Crystal record: NaCa3Ta4N8 (R-3m)

This crystal was built from CaTaN2 (R-3m; itself a constructed crystal) by replacing 25% of the Ca by Na in an ordered pattern.

How was it computed?
VASP relaxed the cell in r2SCAN, with PBE PAW potentials (N, Na_pv, Ca_sv, Ta_pv), a 520 eV cutoff, Gaussian smearing of 0.1 eV. A copy was also relaxed with the machine-learned potential PET-MAD-S 1.6.

Computing times, on virtual CPUs of a shared AMD EPYC server
Method | k-points | One run
r2SCAN (VASP) | 6×6×6 | 3.2 min on 4 CPUs
PET-MAD-S 1.6 | n/a | under 1 s on 1 CPU
One run is the wall time to compute the 16-atom cell from scratch, at fixed geometry with those k-points, plus any analysis of its bands, orbitals and charges, which differs between methods.

The density of states is a broadened average over interpolated bands, and can be 20% or more from the value at the Fermi level itself.

Where are the atoms?
data_NaCa3Ta4N8
_symmetry_space_group_name_H-M 'R-3m'
_symmetry_Int_Tables_number 166
_cell_length_a 6.298
_cell_length_b 6.298
_cell_length_c 16.747
_cell_angle_alpha 90
_cell_angle_beta 90
_cell_angle_gamma 120
loop_
_atom_site_label
_atom_site_fract_x
_atom_site_fract_y
_atom_site_fract_z
N1 0.1674 0.3349 0.0975
N2 0 0 0.2381
Na1 0 0 0
Ca1 0 0.5 0
Ta1 0 0.5 0.5
Ta2 0 0 0.5

What is known of its stability?
At 0 K, PET-MAD-S 1.6 finds no imaginary vibration at the zone centre. Its r2SCAN energy of mixing from CaTaN2 and NaTaN2 in the R-3m structure is −7 meV/atom.

What does the calculation predict?
Property | r2SCAN | PET-MAD-S 1.6
Formation energy (eV/atom) | −1.384 | −1.386
Volume per atom (Å³) | 11.99 | 11.99
Bulk modulus (GPa) | n/a | 197
Density of states within 0.4 eV of E_F (states/eV per atom) | 0.29 | n/a

It has no band gap in r2SCAN, and the states at the Fermi level are mainly Ta d and N p.